Relaxed structures: I4/mmm VNi3(001) on P42/mnm MgTa2O6(101)

4 cells of VNi3(001) on 1 of MgTa2O6(101), with [110] along [010]; the film is strained by +4.6% and −4.5% in the plane and +0.0% along its normal. The learned potential PET-MAD placed the film on the substrate, for up to three pairs of terminations. DFT then relaxed up to 6 Å on each side of the interface, with the rest of the substrate held and the rest of the film rigid, and the same atoms of each slab alone.

The interface (10 Mg, 48 Ni, 60 O, 20 Ta and 16 V atoms), relaxed in r2SCAN+rVV10:
154
Lattice="4.7057 0 0 0 10.3119 0 0 0 48" pbc="T T F"
O 4.175 10.279 6.762
O 1.292 3.389 6.945
Mg 0.153 1.803 7.173
O 3.883 7.61 8.108
O 3.348 2.398 8.33
Ta 4.54 9.388 8.309
Ta 2.143 4.157 8.384
O 1.369 5.855 8.386
O 1.134 0.635 8.508
O 3.772 4.888 9.309
Ta 0.018 6.63 9.582
O 3.344 10.017 9.596
Ta 2.395 1.444 9.723
O 1.002 8.355 9.668
O 1.368 3.18 9.808
O 3.339 7.137 10.947
O 3.754 2.049 11.011
Mg 4.661 3.934 11.086
O 0.975 5.746 11.139
Mg 2.318 8.99 11.083
O 1.413 0.574 11.214
O 3.242 4.536 12.367
O 3.807 9.691 12.374
Ta 0 1.157 12.462
Ta 2.353 6.313 12.462
O 0.95 2.876 12.648
O 1.403 8.032 12.648
O 3.303 1.855 13.681
O 3.756 7.011 13.681
Ta 2.353 3.574 13.867
Ta 0 8.73 13.867
O 0.897 0.197 13.963
O 1.456 5.353 13.963
O 3.756 4.156 15.145
O 3.303 9.312 15.145
Mg 2.353 0.861 15.258
Mg 0 6.017 15.258
O 1.403 2.722 15.372
O 0.95 7.878 15.372
O 3.809 1.526 16.554
Ta 0 3.304 16.65
O 3.25 6.681 16.554
Ta 2.353 8.46 16.65
O 0.95 5.023 16.836
O 1.403 10.179 16.836
O 3.303 4.002 17.868
O 3.756 9.158 17.868
Ta 0 0.566 18.054
O 0.897 2.344 18.15
Ta 2.353 5.721 18.054
O 1.456 7.5 18.15
O 3.303 1.148 19.332
O 3.756 6.303 19.332
Mg 2.353 3.008 19.445
Mg 0 8.165 19.445
O 1.403 4.87 19.559
O 0.95 10.025 19.559
O 3.809 3.673 20.741
O 3.25 8.829 20.741
Ta 2.353 0.296 20.837
Ta 0 5.452 20.837
O 1.403 2.015 21.023
O 0.95 7.171 21.023
O 3.756 0.994 22.055
O 3.303 6.15 22.055
Ta 2.344 7.87 22.211
Ta 0.026 2.71 22.265
O 0.888 4.512 22.345
O 1.464 9.641 22.345
O 3.275 3.312 23.455
O 3.797 8.474 23.455
Mg 2.359 5.142 23.641
Mg 4.686 0.035 23.674
O 0.938 1.864 23.758
O 1.437 7.05 23.793
Ta 4.637 7.59 24.931
O 3.155 0.586 24.991
Ta 2.478 2.433 25.02
O 3.66 5.982 24.975
O 1.506 4.146 25.258
O 0.866 9.366 25.299
O 3.992 2.954 26.009
O 3.323 8.431 26.144
Ta 2.169 10.04 26.516
O 1.582 1.656 26.696
Ta 0.188 4.522 26.685
O 0.688 6.523 26.709
Mg 2.652 6.705 26.768
O 3.087 4.893 27.264
O 1.424 8.668 27.877
V 0.933 1.809 28.575
Ni 0.23 9.855 28.698
V 0.738 6.983 28.829
Ni 3.201 1.307 28.939
Ni 0.671 4.194 29.006
V 2.996 4.345 29.022
V 2.734 9.206 29.178
Ni 3.092 6.81 29.284
Ni 1.777 0.34 30.735
Ni 1.864 2.815 30.652
Ni 4.219 2.849 30.662
Ni 4.215 5.448 30.801
Ni 1.823 5.479 30.785
Ni 4.247 8.139 30.792
Ni 4.171 0.33 30.865
Ni 1.82 8.038 30.925
Ni 0.668 1.647 32.528
V 3.012 1.614 32.529
V 0.663 4.14 32.526
Ni 3.013 4.156 32.487
Ni 2.995 9.372 32.544
Ni 0.644 6.746 32.576
V 3.03 6.753 32.562
V 0.638 9.374 32.599
Ni 1.832 0.323 34.316
Ni 4.185 0.323 34.316
Ni 1.832 2.901 34.316
Ni 4.185 2.901 34.316
Ni 1.832 5.479 34.316
Ni 4.185 5.479 34.316
Ni 1.832 8.057 34.316
Ni 4.185 8.057 34.316
V 0.656 1.612 36.092
Ni 3.009 1.612 36.092
Ni 0.656 4.19 36.092
V 3.009 4.19 36.092
V 0.656 6.768 36.092
Ni 3.009 6.768 36.092
Ni 0.656 9.346 36.092
V 3.009 9.346 36.092
Ni 1.833 0.323 37.847
Ni 4.185 0.323 37.847
Ni 1.833 2.901 37.847
Ni 4.186 2.901 37.847
Ni 1.833 5.478 37.847
Ni 4.185 5.478 37.847
Ni 1.833 8.056 37.847
Ni 4.186 8.056 37.847
Ni 0.656 1.612 39.63
V 3.01 1.614 39.639
V 0.657 4.192 39.639
Ni 3.009 4.19 39.63
Ni 0.656 6.768 39.63
V 3.01 6.77 39.639
V 0.657 9.348 39.639
Ni 3.009 9.346 39.63
Ni 1.835 0.324 41.286
Ni 4.189 0.322 41.285
Ni 1.836 2.9 41.285
Ni 4.188 2.902 41.286
Ni 1.835 5.48 41.286
Ni 4.189 5.478 41.285
Ni 1.836 8.056 41.285
Ni 4.188 8.058 41.286

The strained slab of I4/mmm VNi3(001) alone (48 Ni and 16 V atoms), relaxed in r2SCAN+rVV10:
64
Lattice="4.7057 0 0 0 10.3119 0 0 0 25.6" pbc="T T F"
V 0.667 1.623 6.641
V 3.018 4.196 6.641
V 0.667 6.777 6.641
V 3.018 9.349 6.641
Ni 3.018 1.622 6.727
Ni 0.665 4.199 6.727
Ni 3.019 6.779 6.727
Ni 0.666 9.357 6.726
Ni 1.842 0.332 8.416
Ni 4.194 0.332 8.415
Ni 1.841 2.91 8.417
Ni 4.194 2.91 8.416
Ni 1.842 5.488 8.415
Ni 4.195 5.488 8.415
Ni 1.842 8.065 8.416
Ni 4.195 8.066 8.416
Ni 0.665 1.621 10.197
V 3.018 1.619 10.217
V 0.665 4.2 10.217
Ni 3.018 4.199 10.197
Ni 0.665 6.777 10.197
V 3.018 6.776 10.217
V 0.665 9.356 10.217
Ni 3.018 9.354 10.197
Ni 1.841 0.331 11.968
Ni 4.194 0.331 11.968
Ni 1.841 2.909 11.968
Ni 4.194 2.909 11.968
Ni 1.841 5.487 11.968
Ni 4.194 5.487 11.968
Ni 1.841 8.065 11.968
Ni 4.194 8.065 11.968
V 0.665 1.62 13.745
Ni 3.018 1.62 13.745
Ni 0.665 4.198 13.745
V 3.018 4.198 13.745
V 0.665 6.776 13.745
Ni 3.018 6.776 13.745
Ni 0.665 9.354 13.745
V 3.018 9.354 13.745
Ni 1.842 0.331 15.499
Ni 4.194 0.331 15.5
Ni 1.841 2.909 15.5
Ni 4.194 2.909 15.499
Ni 1.842 5.487 15.499
Ni 4.194 5.487 15.5
Ni 1.841 8.065 15.5
Ni 4.194 8.065 15.499
Ni 0.665 1.62 17.283
V 3.019 1.622 17.291
V 0.666 4.2 17.291
Ni 3.018 4.198 17.283
Ni 0.665 6.776 17.283
V 3.019 6.778 17.291
V 0.666 9.356 17.291
Ni 3.018 9.354 17.283
Ni 1.844 0.332 18.938
Ni 4.198 0.33 18.938
Ni 1.845 2.908 18.938
Ni 4.197 2.91 18.938
Ni 1.844 5.488 18.938
Ni 4.198 5.486 18.938
Ni 1.845 8.063 18.938
Ni 4.197 8.066 18.938

The interface (10 Mg, 48 Ni, 60 O, 20 Ta and 16 V atoms), relaxed in r2SCAN+rVV10:
154
Lattice="4.7057 0 0 0 10.3119 0 0 0 50.4" pbc="T T F"
O 4.175 10.279 7.563
O 1.292 3.389 7.745
Mg 0.153 1.803 7.973
O 3.883 7.61 8.908
O 3.348 2.398 9.131
Ta 4.54 9.388 9.109
Ta 2.143 4.157 9.184
O 1.369 5.855 9.187
O 1.134 0.635 9.308
O 3.772 4.888 10.109
Ta 0.018 6.63 10.382
O 3.344 10.017 10.396
Ta 2.395 1.444 10.523
O 1.002 8.355 10.469
O 1.368 3.18 10.608
O 3.339 7.137 11.748
O 3.754 2.049 11.812
Mg 4.661 3.934 11.886
O 0.975 5.746 11.94
Mg 2.318 8.99 11.884
O 1.413 0.574 12.014
O 3.242 4.536 13.167
O 3.807 9.691 13.174
Ta 0 1.157 13.263
Ta 2.353 6.313 13.263
O 0.95 2.876 13.449
O 1.403 8.032 13.449
O 3.303 1.855 14.481
O 3.756 7.011 14.481
Ta 2.353 3.574 14.667
Ta 0 8.73 14.667
O 0.897 0.197 14.763
O 1.456 5.353 14.763
O 3.756 4.156 15.945
O 3.303 9.312 15.945
Mg 2.353 0.861 16.059
Mg 0 6.017 16.059
O 1.403 2.722 16.172
O 0.95 7.878 16.172
O 3.809 1.526 17.354
Ta 0 3.304 17.45
O 3.25 6.681 17.354
Ta 2.353 8.46 17.45
O 0.95 5.023 17.636
O 1.403 10.179 17.636
O 3.303 4.002 18.668
O 3.756 9.158 18.668
Ta 0 0.566 18.854
Ta 2.353 5.721 18.854
O 0.897 2.344 18.95
O 1.456 7.5 18.95
O 3.303 1.148 20.132
O 3.756 6.303 20.132
Mg 2.353 3.008 20.246
Mg 0 8.165 20.246
O 1.403 4.87 20.359
O 0.95 10.025 20.359
O 3.809 3.673 21.541
O 3.25 8.829 21.541
Ta 2.353 0.296 21.637
Ta 0 5.452 21.637
O 1.403 2.015 21.823
O 0.95 7.171 21.823
O 3.756 0.994 22.855
O 3.303 6.15 22.855
Ta 2.358 7.868 23.018
Ta 4.703 2.716 23.073
O 0.887 4.498 23.149
O 1.454 9.642 23.129
O 3.743 8.446 24.316
Mg 4.68 0.018 24.405
O 3.318 3.288 24.351
Mg 2.324 5.113 24.433
O 1.394 7 24.515
O 0.986 1.887 24.565
O 3.772 5.804 25.74
O 3.346 0.674 25.802
Ta 0.01 7.56 25.79
Ta 2.378 2.416 25.919
O 0.988 9.317 25.898
O 1.447 4.152 26.155
O 3.755 3.182 27.089
O 3.468 8.396 27.067
Ta 2.201 9.968 27.143
Ta 4.595 4.847 27.196
O 0.981 6.639 27.197
O 1.528 1.44 27.372
Mg 2.433 7.232 28.393
O 3.545 5.593 28.541
O 1.571 9.163 28.689
Ni 3.691 5.822 30.432
Ni 1.361 0.722 30.518
Ni 3.736 3.219 30.508
Ni 1.384 3.311 30.511
Ni 1.339 5.821 30.543
Ni 1.397 8.474 30.467
Ni 3.708 0.673 30.568
Ni 3.74 8.458 30.596
V 0.192 1.991 32.192
Ni 2.531 1.997 32.171
Ni 0.152 4.566 32.172
V 2.531 4.557 32.211
V 0.182 7.138 32.188
Ni 2.525 7.131 32.161
Ni 0.218 9.727 32.204
V 2.543 9.73 32.245
Ni 1.364 0.711 33.997
Ni 3.716 0.701 33.985
Ni 1.355 3.284 33.981
Ni 3.708 3.271 33.987
Ni 1.353 5.846 33.978
Ni 3.705 5.858 33.988
Ni 1.363 8.418 33.994
Ni 3.717 8.427 33.98
Ni 0.183 1.986 35.746
V 2.536 1.986 35.746
V 0.183 4.564 35.746
Ni 2.536 4.564 35.746
Ni 0.183 7.142 35.746
V 2.536 7.142 35.746
V 0.183 9.72 35.746
Ni 2.536 9.72 35.746
Ni 1.36 0.697 37.523
Ni 3.713 0.697 37.523
Ni 1.36 3.275 37.523
Ni 3.713 3.275 37.523
Ni 1.36 5.853 37.523
Ni 3.713 5.853 37.523
Ni 1.36 8.431 37.523
Ni 3.713 8.431 37.523
V 0.184 1.987 39.277
Ni 2.538 1.988 39.289
Ni 0.185 4.566 39.289
V 2.537 4.565 39.277
V 0.184 7.143 39.277
Ni 2.538 7.144 39.289
Ni 0.185 9.722 39.289
V 2.537 9.721 39.277
Ni 1.362 0.697 41.069
Ni 3.714 0.698 41.069
Ni 1.361 3.276 41.069
Ni 3.715 3.275 41.069
Ni 1.362 5.853 41.069
Ni 3.714 5.854 41.069
Ni 1.361 8.432 41.069
Ni 3.715 8.431 41.069
Ni 0.187 1.988 42.774
V 2.541 1.988 42.829
V 0.188 4.566 42.829
Ni 2.54 4.566 42.774
Ni 0.187 7.144 42.774
V 2.541 7.144 42.829
V 0.188 9.722 42.829
Ni 2.54 9.722 42.774

The strained slab of I4/mmm VNi3(001) alone (48 Ni and 16 V atoms), relaxed in r2SCAN+rVV10:
64
Lattice="4.7057 0 0 0 10.3119 0 0 0 25.6" pbc="T T F"
Ni 1.351 0.666 6.653
Ni 3.704 0.667 6.653
Ni 1.351 3.245 6.653
Ni 3.704 3.244 6.653
Ni 1.351 5.822 6.653
Ni 3.704 5.823 6.653
Ni 1.351 8.401 6.653
Ni 3.704 8.4 6.653
V 0.174 1.956 8.322
Ni 2.527 1.956 8.287
Ni 0.174 4.534 8.287
V 2.527 4.534 8.322
V 0.174 7.112 8.322
Ni 2.527 7.112 8.287
Ni 0.174 9.69 8.287
V 2.527 9.69 8.322
Ni 1.35 0.667 10.098
Ni 3.703 0.667 10.098
Ni 1.35 3.245 10.098
Ni 3.703 3.245 10.098
Ni 1.35 5.823 10.098
Ni 3.703 5.823 10.098
Ni 1.35 8.401 10.098
Ni 3.703 8.401 10.098
Ni 0.173 1.956 11.855
V 2.526 1.956 11.855
V 0.173 4.534 11.855
Ni 2.526 4.534 11.855
Ni 0.173 7.112 11.855
V 2.526 7.112 11.855
V 0.173 9.69 11.855
Ni 2.526 9.69 11.855
Ni 1.35 0.667 13.631
Ni 3.703 0.667 13.631
Ni 1.35 3.245 13.631
Ni 3.703 3.245 13.631
Ni 1.35 5.823 13.631
Ni 3.703 5.823 13.631
Ni 1.35 8.401 13.631
Ni 3.703 8.401 13.631
V 0.174 1.957 15.386
Ni 2.528 1.958 15.398
Ni 0.175 4.536 15.398
V 2.527 4.535 15.386
V 0.174 7.113 15.386
Ni 2.528 7.114 15.398
Ni 0.175 9.692 15.398
V 2.527 9.691 15.386
Ni 1.352 0.666 17.178
Ni 3.705 0.668 17.178
Ni 1.352 3.246 17.178
Ni 3.705 3.244 17.178
Ni 1.352 5.822 17.178
Ni 3.705 5.824 17.178
Ni 1.352 8.402 17.178
Ni 3.705 8.4 17.178
Ni 0.177 1.958 18.883
V 2.531 1.958 18.938
V 0.178 4.536 18.938
Ni 2.53 4.536 18.883
Ni 0.177 7.114 18.883
V 2.531 7.114 18.938
V 0.178 9.692 18.938
Ni 2.53 9.692 18.883
